Relaxed structures from a DFT study of Ge on Ta's site at the 1/2⟨111⟩ screw dislocation in Ta (Im-3m)

They can include metastable forms and reference structures, such as a clean host or a free molecule. Learned potentials proposed many of the starting structures, and made any amorphous part.

The defect in the dipole's cell (GeTa404), relaxed in PBEsol with the first 222 atoms held:
405
Lattice="20.1175 -20.9409 1.3583 20.1175 20.9409 -1.3583 0 0 8.5265" pbc="T T T"
Ta 20.804 17.443 -1.094
Ta 11.43 10.471 -0.601
Ta 15.443 8.143 -0.408
Ta 23.48 12.792 -0.355
Ta 19.458 5.823 -0.274
Ta 19.456 10.471 -0.34
Ta 19.46 15.12 -0.248
Ta 6.075 5.815 -0.018
Ta 15.485 -1.178 0.117
Ta 10.098 3.543 0.249
Ta 4.705 -1.177 0.336
Ta 10.095 8.146 0.263
Ta 11.452 -3.509 0.509
Ta 14.115 5.815 0.529
Ta 14.104 10.471 0.475
Ta 26.17 12.791 0.496
Ta 11.443 -8.153 0.598
Ta 18.118 8.146 0.607
Ta 22.138 10.472 0.596
Ta 18.118 12.797 0.62
Ta 8.746 1.156 0.714
Ta 4.737 3.485 0.741
Ta 22.138 15.115 0.682
Ta 18.129 3.491 0.756
Ta 7.401 -5.836 0.891
Ta 14.124 1.143 0.868
Ta 18.154 -1.172 1.024
Ta 8.749 5.826 1.104
Ta 18.168 -5.827 1.238
Ta 3.366 -3.504 1.169
Ta 7.351 -1.213 1.179
Ta 22.187 -12.796 1.279
Ta 18.167 -10.471 1.303
Ta 22.187 -8.145 1.292
Ta 14.141 -3.52 1.258
Ta 26.201 -10.47 1.424
Ta 14.135 -8.151 1.41
Ta 12.771 8.145 1.365
Ta 3.385 1.16 1.489
Ta 12.771 3.489 1.484
Ta 16.779 10.472 1.513
Ta 10.095 -5.832 1.634
Ta 10.096 -1.192 1.639
Ta 16.785 5.818 1.579
Ta 20.797 8.15 1.568
Ta 20.796 12.794 1.581
Ta 24.825 15.109 1.56
Ta 20.804 17.443 1.748
Ta 16.803 1.158 1.829
Ta 7.421 3.49 1.853
Ta 6.049 -3.521 2.023
Ta 20.845 -15.119 2.147
Ta 16.823 -3.507 2.117
Ta 12.84 -1.213 2.105
Ta 20.849 -10.471 2.239
Ta 20.847 -5.822 2.173
Ta 11.442 5.825 2.249
Ta 11.43 10.471 2.241
Ta 24.862 -12.799 2.291
Ta 16.826 -8.151 2.261
Ta 2.035 -1.172 2.281
Ta 12.789 -5.837 2.379
Ta 6.066 1.143 2.444
Ta 15.443 8.143 2.435
Ta 28.875 -10.47 2.5
Ta 19.456 10.471 2.502
Ta 23.48 12.792 2.488
Ta 11.444 1.152 2.59
Ta 15.453 3.483 2.594
Ta 19.458 5.823 2.568
Ta 19.46 15.12 2.594
Ta 8.746 -8.153 2.663
Ta 8.739 -3.509 2.764
Ta 6.075 5.815 2.825
Ta 19.502 -3.498 3.03
Ta 15.485 -1.178 2.959
Ta 23.519 -15.124 3.134
Ta 10.098 3.543 3.091
Ta 10.095 8.146 3.105
Ta 19.509 -12.793 3.16
Ta 23.526 -10.471 3.228
Ta 19.508 -8.149 3.173
Ta 15.482 -5.833 3.197
Ta 4.705 -1.177 3.178
Ta 14.104 10.471 3.317
Ta 26.17 12.791 3.339
Ta 27.534 -12.796 3.361
Ta 11.443 -8.153 3.44
Ta 11.452 -3.509 3.352
Ta 14.115 5.815 3.371
Ta 18.118 8.146 3.449
Ta 22.138 10.472 3.438
Ta 18.118 12.796 3.462
Ta 22.138 15.115 3.524
Ta 8.746 1.156 3.556
Ta 4.737 3.485 3.583
Ta 18.129 3.491 3.598
Ta 7.401 -5.836 3.733
Ta 14.124 1.143 3.71
Ta 22.175 -17.45 3.944
Ta 18.154 -1.172 3.866
Ta 8.749 5.826 3.946
Ta 3.366 -3.504 4.011
Ta 7.351 -1.213 4.021
Ta 22.187 -12.796 4.121
Ta 18.167 -10.471 4.145
Ta 22.187 -8.145 4.134
Ta 18.168 -5.827 4.08
Ta 14.141 -3.52 4.1
Ta 12.771 8.145 4.207
Ta 26.201 -10.47 4.266
Ta 14.135 -8.151 4.252
Ta 3.385 1.16 4.331
Ta 12.771 3.489 4.326
Ta 16.785 5.818 4.422
Ta 20.797 8.15 4.41
Ta 16.779 10.472 4.355
Ta 20.796 12.794 4.423
Ta 24.825 15.109 4.402
Ta 10.095 -5.832 4.476
Ta 10.096 -1.192 4.481
Ta 20.804 17.443 4.59
Ta 16.803 1.158 4.671
Ta 7.421 3.49 4.695
Ta 6.049 -3.521 4.865
Ta 12.84 -1.213 4.947
Ta 20.845 -15.119 4.989
Ta 20.846 -5.822 5.015
Ta 16.823 -3.507 4.959
Ta 24.862 -12.799 5.134
Ta 20.849 -10.471 5.081
Ta 16.826 -8.151 5.103
Ta 2.035 -1.172 5.123
Ta 11.441 5.825 5.091
Ta 11.43 10.471 5.083
Ta 12.789 -5.837 5.221
Ta 28.875 -10.47 5.342
Ta 6.066 1.143 5.286
Ta 15.443 8.143 5.277
Ta 19.456 10.471 5.344
Ta 23.48 12.792 5.33
Ta 11.444 1.152 5.432
Ta 15.453 3.483 5.436
Ta 19.458 5.823 5.41
Ta 19.46 15.12 5.436
Ta 8.746 -8.153 5.505
Ta 8.739 -3.509 5.606
Ta 6.075 5.815 5.667
Ta 15.485 -1.178 5.801
Ta 19.502 -3.498 5.872
Ta 10.098 3.543 5.934
Ta 10.094 8.146 5.947
Ta 23.519 -15.124 5.976
Ta 19.509 -12.793 6.002
Ta 19.508 -8.149 6.015
Ta 15.482 -5.833 6.039
Ta 4.705 -1.177 6.02
Ta 23.526 -10.471 6.07
Ta 27.534 -12.796 6.204
Ta 11.452 -3.509 6.194
Ta 14.115 5.815 6.213
Ta 14.104 10.471 6.159
Ta 26.17 12.791 6.181
Ta 11.443 -8.153 6.282
Ta 18.118 8.146 6.291
Ta 22.138 10.472 6.28
Ta 18.118 12.796 6.304
Ta 8.746 1.156 6.398
Ta 4.736 3.485 6.425
Ta 18.129 3.491 6.441
Ta 22.138 15.115 6.365
Ta 7.401 -5.836 6.575
Ta 14.124 1.143 6.553
Ta 18.154 -1.172 6.708
Ta 22.175 -17.45 6.786
Ta 8.749 5.826 6.788
Ta 18.168 -5.827 6.922
Ta 3.366 -3.504 6.854
Ta 14.141 -3.52 6.942
Ta 7.351 -1.213 6.863
Ta 22.187 -12.796 6.963
Ta 18.167 -10.471 6.987
Ta 22.187 -8.145 6.976
Ta 12.771 8.145 7.049
Ta 26.201 -10.47 7.108
Ta 14.135 -8.151 7.094
Ta 3.385 1.16 7.173
Ta 12.771 3.489 7.168
Ta 16.779 10.472 7.197
Ta 24.825 15.109 7.244
Ta 10.095 -5.832 7.318
Ta 10.096 -1.192 7.323
Ta 16.785 5.818 7.263
Ta 20.797 8.15 7.252
Ta 20.796 12.794 7.264
Ta 16.803 1.158 7.513
Ta 7.421 3.49 7.536
Ta 6.049 -3.521 7.707
Ta 20.845 -15.119 7.831
Ta 16.823 -3.507 7.802
Ta 12.839 -1.213 7.789
Ta 20.849 -10.471 7.924
Ta 16.826 -8.151 7.946
Ta 20.847 -5.822 7.858
Ta 11.442 5.825 7.933
Ta 24.862 -12.799 7.976
Ta 2.035 -1.172 7.965
Ta 12.789 -5.837 8.063
Ta 6.066 1.143 8.128
Ta 28.875 -10.47 8.185
Ta 8.746 -8.153 8.347
Ta 11.444 1.152 8.274
Ta 15.453 3.483 8.277
Ta 8.739 -3.509 8.448
Ta 19.502 -3.498 8.715
Ta 23.519 -15.124 8.819
Ta 19.508 -12.793 8.845
Ta 23.526 -10.471 8.913
Ta 19.508 -8.149 8.858
Ta 15.482 -5.833 8.882
Ta 27.534 -12.796 9.046
Ta 22.175 -17.45 9.629
Ta 27.519 10.473 -0.519
Ta 15.442 12.799 -0.404
Ta 23.477 8.154 -0.349
Ta 23.471 3.509 -0.18
Ta 34.259 3.494 -0.162
Ta 19.476 1.162 -0.058
Ta 19.478 19.776 -0.03
Ta 23.502 -1.156 0.098
Ta 36.909 -1.156 0.349
Ta 30.187 5.816 0.348
Ta 27.548 -3.449 0.421
Ta 27.536 -8.136 0.532
Ta 32.846 1.216 0.531
Ta 26.167 8.16 0.517
Ge 30.029 1.286 0.718
Ta 26.137 3.528 0.712
Ta 22.133 5.83 0.679
Ta 31.551 -5.814 0.772
Ta 18.128 17.455 0.771
Ta 31.496 -1.124 0.94
Ta 22.15 1.17 0.906
Ta 32.883 5.801 1.019
Ta 35.565 -3.479 1.098
Ta 26.191 -1.121 1.087
Ta 18.161 -15.117 1.206
Ta 22.181 -3.488 1.155
Ta 28.861 8.159 1.341
Ta 14.125 -12.8 1.409
Ta 26.201 -5.8 1.368
Ta 12.768 12.797 1.369
Ta 35.59 1.183 1.485
Ta 28.787 3.566 1.541
Ta 24.824 10.474 1.49
Ta 10.094 -10.472 1.643
Ta 30.21 -8.138 1.629
Ta 30.228 -3.489 1.619
Ta 24.813 5.841 1.584
Ta 16.786 15.125 1.589
Ta 20.801 3.498 1.725
Ta 24.826 1.183 1.839
Ta 20.826 -19.778 1.895
Ta 34.229 -5.812 1.887
Ta 20.83 -1.167 1.977
Ta 16.816 -17.439 2.056
Ta 34.21 -1.137 2.141
Ta 31.521 3.459 2.068
Ta 31.555 8.135 2.103
Ta 24.866 -3.474 2.166
Ta 28.905 -1.112 2.237
Ta 16.819 -12.794 2.251
Ta 24.865 -8.138 2.308
Ta 27.518 10.474 2.324
Ta 12.787 -10.476 2.437
Ta 38.271 1.171 2.42
Ta 27.496 5.868 2.439
Ta 15.443 12.797 2.437
Ta 28.87 -5.805 2.477
Ta 23.476 8.155 2.495
Ta 27.482 1.218 2.749
Ta 23.477 3.507 2.661
Ta 34.261 3.537 2.677
Ta 32.903 -3.497 2.806
Ta 19.478 1.161 2.785
Ta 19.48 19.775 2.81
Ta 23.514 -1.154 2.942
Ta 19.501 -17.442 2.979
Ta 15.471 -15.112 3.166
Ta 23.526 -5.813 3.166
Ta 36.916 -1.156 3.186
Ta 30.208 5.806 3.176
Ta 15.478 -10.475 3.265
Ta 27.542 -3.478 3.266
Ta 27.537 -8.138 3.373
Ta 33.017 1.202 3.4
Ta 26.17 8.159 3.366
Ta 30.205 1.21 3.485
Ta 22.136 5.828 3.521
Ta 31.552 -5.82 3.614
Ta 26.165 3.52 3.559
Ta 18.133 17.449 3.613
Ta 22.156 1.168 3.743
Ta 31.588 -1.211 3.78
Ta 35.582 -3.488 3.939
Ta 26.212 -1.136 3.93
Ta 32.908 5.821 3.864
Ta 18.163 -15.115 4.049
Ta 22.186 -3.488 3.997
Ta 14.129 -12.795 4.248
Ta 26.199 -5.808 4.211
Ta 28.87 8.149 4.18
Ta 12.767 12.794 4.211
Ta 35.623 1.179 4.338
Ta 24.825 10.474 4.333
Ta 28.851 3.504 4.365
Ta 24.822 5.833 4.429
Ta 16.788 15.123 4.434
Ta 10.096 -10.474 4.486
Ta 30.211 -8.145 4.47
Ta 30.21 -3.519 4.461
Ta 20.804 3.496 4.567
Ta 20.828 -19.777 4.736
Ta 34.233 -5.822 4.733
Ta 24.832 1.174 4.687
Ta 20.832 -1.168 4.818
Ta 16.827 -17.434 4.897
Ta 31.565 3.458 4.911
Ta 31.559 8.138 4.945
Ta 24.867 -3.477 5.01
Ta 34.256 -1.164 4.993
Ta 16.822 -12.791 5.094
Ta 24.863 -8.141 5.15
Ta 28.917 -1.132 5.066
Ta 27.52 10.471 5.167
Ta 12.79 -10.474 5.279
Ta 28.869 -5.818 5.32
Ta 38.277 1.169 5.262
Ta 27.516 5.839 5.268
Ta 23.48 8.153 5.336
Ta 15.442 12.798 5.281
Ta 23.483 3.505 5.501
Ta 34.279 3.526 5.522
Ta 19.477 1.161 5.627
Ta 27.518 1.194 5.597
Ta 32.906 -3.518 5.652
Ta 19.477 19.776 5.655
Ta 19.502 -17.44 5.821
Ta 23.515 -1.16 5.785
Ta 15.48 -15.106 6.012
Ta 23.525 -5.814 6.009
Ta 36.925 -1.166 6.036
Ta 30.209 5.805 6.032
Ta 15.48 -10.473 6.108
Ta 27.543 -3.479 6.102
Ta 27.535 -8.14 6.216
Ta 32.972 1.181 6.217
Ta 26.172 8.155 6.206
Ta 26.157 3.507 6.391
Ta 22.136 5.828 6.363
Ta 31.551 -5.826 6.457
Ta 30.183 1.175 6.478
Ta 18.126 17.451 6.455
Ta 31.593 -1.262 6.597
Ta 22.153 1.168 6.584
Ta 32.906 5.822 6.699
Ta 22.184 -3.488 6.838
Ta 35.568 -3.486 6.79
Ta 26.21 -1.134 6.788
Ta 18.167 -15.113 6.892
Ta 28.864 8.148 7.023
Ta 14.131 -12.794 7.092
Ta 26.199 -5.806 7.055
Ta 12.767 12.796 7.054
Ta 35.604 1.173 7.185
Ta 28.812 3.526 7.213
Ta 24.825 10.472 7.174
Ta 10.096 -10.476 7.327
Ta 30.21 -8.141 7.313
Ta 30.192 -3.51 7.306
Ta 24.817 5.836 7.269
Ta 16.786 15.125 7.274
Ta 20.8 3.498 7.408
Ta 24.796 1.177 7.517
Ta 20.828 -19.778 7.58
Ta 34.229 -5.819 7.575
Ta 16.824 -17.438 7.741
Ta 20.829 -1.167 7.66
Ta 31.542 3.458 7.739
Ta 34.21 -1.137 7.844
Ta 31.556 8.139 7.788
Ta 16.822 -12.793 7.937
Ta 24.868 -3.472 7.852
Ta 28.898 -1.092 7.907
Ta 24.864 -8.138 7.992
Ta 12.789 -10.474 8.122
Ta 38.264 1.168 8.108
Ta 27.507 5.839 8.115
Ta 28.87 -5.806 8.166
Ta 27.435 1.221 8.42
Ta 32.887 -3.491 8.503
Ta 19.5 -17.443 8.664
Ta 15.47 -15.114 8.855
Ta 23.526 -5.811 8.851
Ta 15.478 -10.475 8.951

The defect in the dipole's cell (GeTa404), relaxed in PBEsol with the first 222 atoms held:
405
Lattice="20.1175 -20.9409 1.3583 20.1175 20.9409 -1.3583 0 0 8.5265" pbc="T T T"
Ta 20.804 17.443 -1.094
Ta 27.516 10.471 -0.531
Ta 15.443 8.143 -0.408
Ta 23.48 12.792 -0.355
Ta 19.458 5.823 -0.274
Ta 19.456 10.471 -0.34
Ta 19.46 15.12 -0.248
Ta 6.075 5.815 -0.018
Ta 15.485 -1.178 0.117
Ta 10.098 3.543 0.249
Ta 4.705 -1.177 0.336
Ta 10.095 8.146 0.263
Ta 11.452 -3.509 0.509
Ta 14.115 5.815 0.529
Ta 26.17 12.791 0.496
Ta 11.443 -8.153 0.598
Ta 18.118 8.146 0.607
Ta 22.138 10.472 0.596
Ta 18.118 12.797 0.62
Ta 8.746 1.156 0.714
Ta 4.737 3.485 0.741
Ta 22.138 15.115 0.682
Ta 18.129 3.491 0.756
Ta 7.401 -5.836 0.891
Ta 14.124 1.143 0.868
Ta 8.749 5.826 1.104
Ta 18.167 -15.114 1.217
Ta 18.168 -5.827 1.238
Ta 3.366 -3.504 1.169
Ta 7.351 -1.213 1.179
Ta 22.187 -12.796 1.279
Ta 18.167 -10.471 1.303
Ta 14.141 -3.52 1.258
Ta 14.135 -8.151 1.41
Ta 12.771 8.145 1.365
Ta 3.385 1.16 1.489
Ta 12.771 3.489 1.484
Ta 16.779 10.472 1.513
Ta 24.824 10.471 1.48
Ta 10.094 -10.47 1.628
Ta 10.095 -5.832 1.634
Ta 10.096 -1.192 1.639
Ta 16.785 5.818 1.579
Ta 20.797 8.15 1.568
Ta 20.796 12.794 1.581
Ta 24.825 15.109 1.56
Ta 20.804 17.443 1.748
Ta 16.803 1.158 1.829
Ta 20.829 -19.777 1.908
Ta 7.421 3.49 1.853
Ta 6.049 -3.521 2.023
Ta 20.845 -15.119 2.147
Ta 16.823 -3.507 2.117
Ta 12.84 -1.213 2.105
Ta 20.849 -10.471 2.239
Ta 11.442 5.825 2.249
Ta 16.825 -12.791 2.253
Ta 24.862 -12.799 2.291
Ta 16.826 -8.151 2.261
Ta 2.035 -1.172 2.281
Ta 27.516 10.471 2.311
Ta 12.789 -10.47 2.43
Ta 12.789 -5.837 2.379
Ta 6.066 1.143 2.444
Ta 15.443 8.143 2.435
Ta 19.456 10.471 2.502
Ta 23.48 12.792 2.488
Ta 11.444 1.152 2.59
Ta 15.453 3.483 2.594
Ta 19.458 5.823 2.568
Ta 19.46 15.12 2.594
Ta 8.746 -8.153 2.663
Ta 8.739 -3.509 2.764
Ta 6.075 5.815 2.825
Ta 19.501 -17.442 2.993
Ta 15.485 -1.178 2.959
Ta 23.519 -15.124 3.134
Ta 10.098 3.543 3.091
Ta 10.095 8.146 3.105
Ta 19.509 -12.793 3.16
Ta 19.508 -8.149 3.173
Ta 15.482 -5.833 3.197
Ta 4.705 -1.177 3.178
Ta 15.481 -10.47 3.261
Ta 26.17 12.791 3.339
Ta 27.534 -12.796 3.361
Ta 11.443 -8.153 3.44
Ta 11.452 -3.509 3.352
Ta 14.115 5.815 3.371
Ta 18.118 8.146 3.449
Ta 22.138 10.472 3.438
Ta 18.118 12.796 3.462
Ta 22.138 15.115 3.524
Ta 8.746 1.156 3.556
Ta 4.737 3.485 3.583
Ta 18.129 3.491 3.598
Ta 7.401 -5.836 3.733
Ta 14.124 1.143 3.71
Ta 22.175 -17.45 3.944
Ta 8.749 5.826 3.946
Ta 3.366 -3.504 4.011
Ta 7.351 -1.213 4.021
Ta 18.167 -15.114 4.059
Ta 22.187 -12.796 4.121
Ta 18.167 -10.471 4.145
Ta 18.168 -5.827 4.08
Ta 14.141 -3.52 4.1
Ta 12.771 8.145 4.207
Ta 14.135 -8.151 4.252
Ta 3.385 1.16 4.331
Ta 12.771 3.489 4.326
Ta 24.824 10.471 4.322
Ta 16.785 5.818 4.422
Ta 20.797 8.15 4.41
Ta 16.779 10.472 4.355
Ta 20.796 12.794 4.423
Ta 24.825 15.109 4.402
Ta 10.094 -10.47 4.47
Ta 10.095 -5.832 4.476
Ta 10.096 -1.192 4.481
Ta 20.804 17.443 4.59
Ta 16.803 1.158 4.671
Ta 7.421 3.49 4.695
Ta 20.829 -19.777 4.751
Ta 6.049 -3.521 4.865
Ta 12.84 -1.213 4.947
Ta 20.845 -15.119 4.989
Ta 16.823 -3.507 4.959
Ta 16.824 -12.791 5.095
Ta 24.862 -12.799 5.134
Ta 20.849 -10.471 5.081
Ta 16.826 -8.151 5.103
Ta 2.035 -1.172 5.123
Ta 11.441 5.825 5.091
Ta 12.789 -5.837 5.221
Ta 27.516 10.471 5.153
Ta 12.789 -10.47 5.272
Ta 6.066 1.143 5.286
Ta 15.443 8.143 5.277
Ta 19.456 10.471 5.344
Ta 23.48 12.792 5.33
Ta 11.444 1.152 5.432
Ta 15.453 3.483 5.436
Ta 19.458 5.823 5.41
Ta 19.46 15.12 5.436
Ta 8.746 -8.153 5.505
Ta 8.739 -3.509 5.606
Ta 6.075 5.815 5.667
Ta 19.501 -17.442 5.835
Ta 15.485 -1.178 5.801
Ta 10.098 3.543 5.934
Ta 10.094 8.146 5.947
Ta 23.519 -15.124 5.976
Ta 19.509 -12.793 6.002
Ta 19.508 -8.149 6.015
Ta 15.482 -5.833 6.039
Ta 4.705 -1.177 6.02
Ta 15.481 -10.47 6.103
Ta 27.534 -12.796 6.204
Ta 11.452 -3.509 6.194
Ta 14.115 5.815 6.213
Ta 26.17 12.791 6.181
Ta 11.443 -8.153 6.282
Ta 18.118 8.146 6.291
Ta 22.138 10.472 6.28
Ta 18.118 12.796 6.304
Ta 8.746 1.156 6.398
Ta 4.736 3.485 6.425
Ta 18.129 3.491 6.441
Ta 22.138 15.115 6.365
Ta 7.401 -5.836 6.575
Ta 14.124 1.143 6.553
Ta 22.175 -17.45 6.786
Ta 8.749 5.826 6.788
Ta 18.167 -15.114 6.901
Ta 18.168 -5.827 6.922
Ta 3.366 -3.504 6.854
Ta 14.141 -3.52 6.942
Ta 7.351 -1.213 6.863
Ta 22.187 -12.796 6.963
Ta 18.167 -10.471 6.987
Ta 12.771 8.145 7.049
Ta 14.135 -8.151 7.094
Ta 3.385 1.16 7.173
Ta 12.771 3.489 7.168
Ta 16.779 10.472 7.197
Ta 24.824 10.471 7.163
Ta 24.825 15.109 7.244
Ta 10.094 -10.47 7.313
Ta 10.095 -5.832 7.318
Ta 10.096 -1.192 7.323
Ta 16.785 5.818 7.263
Ta 20.797 8.15 7.252
Ta 20.796 12.794 7.264
Ta 16.803 1.158 7.513
Ta 7.421 3.49 7.536
Ta 20.829 -19.777 7.593
Ta 6.049 -3.521 7.707
Ta 20.845 -15.119 7.831
Ta 16.823 -3.507 7.802
Ta 12.839 -1.213 7.789
Ta 16.824 -12.791 7.938
Ta 20.849 -10.471 7.924
Ta 16.826 -8.151 7.946
Ta 11.442 5.825 7.933
Ta 24.862 -12.799 7.976
Ta 2.035 -1.172 7.965
Ta 12.789 -10.47 8.114
Ta 12.789 -5.837 8.063
Ta 6.066 1.143 8.128
Ta 8.746 -8.153 8.347
Ta 11.444 1.152 8.274
Ta 15.453 3.483 8.277
Ta 8.739 -3.509 8.448
Ta 19.501 -17.442 8.678
Ta 23.519 -15.124 8.819
Ta 19.508 -12.793 8.845
Ta 15.481 -10.47 8.946
Ta 19.508 -8.149 8.858
Ta 15.482 -5.833 8.882
Ta 27.534 -12.796 9.046
Ta 22.175 -17.45 9.629
Ta 11.433 10.471 -0.588
Ta 23.482 8.148 -0.375
Ta 15.445 12.802 -0.381
Ta 19.481 1.161 -0.066
Ta 34.251 3.51 -0.148
Ta 30.217 1.12 0.015
Ta 19.472 19.777 -0.009
Ta 23.542 -1.161 0.082
Ta 30.21 5.824 0.209
Ta 36.904 -1.157 0.406
Ta 26.171 8.152 0.472
Ta 14.106 10.474 0.482
Ta 27.533 -8.158 0.572
Ta 27.518 -3.574 0.554
Ta 26.167 3.509 0.574
Ta 22.139 5.827 0.647
Ta 32.9 1.201 0.687
Ta 31.551 -5.822 0.848
Ta 18.125 17.454 0.8
Ta 22.161 1.166 0.864
Ta 18.159 -1.173 1.028
Ta 32.904 5.833 0.978
Ta 26.244 -1.157 1.113
Ta 22.193 -3.485 1.168
Ta 35.557 -3.477 1.173
Ta 28.865 3.478 1.245
Ta 22.184 -8.145 1.305
Ta 31.507 -1.141 1.263
Ta 28.862 8.149 1.275
Ta 14.136 -12.791 1.392
Ta 26.199 -10.476 1.44
Ta 26.176 -5.848 1.442
Ta 12.772 12.803 1.404
Ta 35.582 1.173 1.544
Ta 24.825 5.833 1.508
Ta 16.78 15.132 1.617
Ta 30.213 -8.149 1.672
Ta 24.811 1.173 1.744
Ta 20.806 3.497 1.702
Ta 30.197 -3.538 1.759
Ta 34.222 -5.806 1.944
Ta 31.567 3.527 1.893
Ta 20.836 -1.165 1.97
Ta 16.817 -17.439 2.08
Ta 31.56 8.154 2.061
Ta 20.85 -5.818 2.187
Ta 24.875 -3.473 2.206
Ta 24.857 -8.146 2.34
Ta 34.23 -1.143 2.304
Ta 27.518 5.831 2.302
Ta 11.434 10.473 2.254
Ta 28.877 -10.471 2.518
Ta 28.848 -1.171 2.492
Ta 38.265 1.172 2.456
Ta 27.446 1.267 2.498
Ta 23.481 8.149 2.467
Ta 15.445 12.804 2.46
Ta 28.864 -5.827 2.565
Ta 23.479 3.509 2.595
Ta 34.256 3.515 2.695
Ta 19.478 1.163 2.776
Ta 19.475 19.777 2.833
Ta 32.866 -3.467 2.942
Ta 23.513 -1.149 2.928
Ta 30.246 1.235 2.854
Ta 19.506 -3.496 3.037
Ta 30.21 5.845 3.049
Ta 15.483 -15.111 3.169
Ta 23.525 -10.472 3.238
Ta 23.521 -5.809 3.197
Ta 36.913 -1.155 3.249
Ta 26.171 8.155 3.311
Ta 14.107 10.473 3.323
Ta 27.536 -8.146 3.417
Ta 27.538 -3.489 3.377
Ta 26.154 3.538 3.424
Ta 32.935 1.203 3.529
Ta 22.135 5.828 3.489
Ta 18.126 17.454 3.644
Ta 31.555 -5.812 3.696
Ta 22.15 1.171 3.71
Ta 32.911 5.842 3.824
Ta 18.156 -1.172 3.871
Ta 22.189 -3.482 4.01
Ta 35.557 -3.474 4.018
Ta 26.224 -1.116 3.955
Ta 22.186 -8.143 4.148
Ta 31.513 -1.116 4.092
Ta 28.866 3.533 4.096
Ta 28.864 8.157 4.118
Ta 14.137 -12.789 4.233
Ta 12.775 12.801 4.244
Ta 26.2 -10.472 4.281
Ta 26.19 -5.815 4.272
Ta 24.824 5.839 4.349
Ta 35.594 1.177 4.387
Ta 30.213 -8.142 4.512
Ta 20.803 3.5 4.545
Ta 16.781 15.131 4.459
Ta 30.198 -3.489 4.609
Ta 24.807 1.194 4.589
Ta 31.583 3.543 4.738
Ta 34.225 -5.801 4.787
Ta 20.834 -1.164 4.813
Ta 16.823 -17.436 4.921
Ta 31.561 8.157 4.906
Ta 20.851 -5.816 5.029
Ta 24.876 -3.468 5.063
Ta 34.23 -1.139 5.139
Ta 11.433 10.47 5.095
Ta 24.86 -8.143 5.18
Ta 27.522 5.845 5.15
Ta 38.267 1.172 5.299
Ta 27.479 1.258 5.317
Ta 23.481 8.15 5.31
Ta 15.446 12.802 5.303
Ta 28.876 -10.471 5.36
Ta 28.879 -5.823 5.397
Ta 23.483 3.508 5.439
Ta 28.885 -1.16 5.48
Ta 34.262 3.516 5.538
Ta 19.479 1.164 5.62
Ta 30.289 1.279 5.668
Ta 19.472 19.777 5.676
Ta 32.866 -3.465 5.799
Ta 23.513 -1.149 5.763
Ta 19.505 -3.496 5.88
Ta 30.214 5.833 5.899
Ta 15.486 -15.11 6.012
Ta 23.525 -5.812 6.039
Ta 23.526 -10.47 6.079
Ta 36.91 -1.156 6.094
Ta 27.541 -3.528 6.224
Ta 26.172 8.152 6.156
Ta 14.106 10.472 6.166
Ta 27.535 -8.15 6.258
Ta 26.167 3.528 6.272
Ta 22.139 5.827 6.333
Ta 32.938 1.181 6.373
Ta 31.569 -5.842 6.525
Ta 18.123 17.453 6.485
Ta 22.16 1.167 6.553
Ta 18.159 -1.172 6.713
Ta 32.91 5.837 6.666
Ta 26.238 -1.132 6.783
Ta 22.19 -3.485 6.853
Ta 35.553 -3.475 6.859
Ta 31.487 -1.151 6.933
Ta 28.865 3.479 6.949
Ta 22.185 -8.144 6.989
Ta 28.867 8.15 6.96
Ta 14.137 -12.789 7.076
Ta 26.2 -10.473 7.123
Ta 26.195 -5.822 7.119
Ta 12.774 12.798 7.092
Ta 35.584 1.173 7.234
Ta 24.831 5.828 7.195
Ta 16.783 15.128 7.301
Ta 30.215 -8.154 7.356
Ta 30.217 -3.572 7.433
Ta 24.842 1.191 7.434
Ta 20.808 3.496 7.386
Ta 34.23 -5.814 7.627
Ta 31.57 3.511 7.591
Ta 20.842 -1.166 7.657
Ta 31.56 8.154 7.746
Ta 16.82 -17.438 7.764
Ta 20.848 -5.82 7.871
Ta 24.877 -3.494 7.904
Ta 24.858 -8.149 8.017
Ta 34.2 -1.152 7.984
Ta 27.522 5.827 7.992
Ta 38.263 1.17 8.141
Ta 28.876 -10.475 8.202
Ta 28.872 -5.852 8.243
Ta 27.512 1.117 8.157
Ge 28.869 -1.355 8.259
Ta 23.489 3.503 8.281
Ta 32.864 -3.492 8.625
Ta 19.507 -3.497 8.721
Ta 15.484 -15.111 8.855
Ta 23.524 -10.473 8.922
Ta 23.517 -5.821 8.883
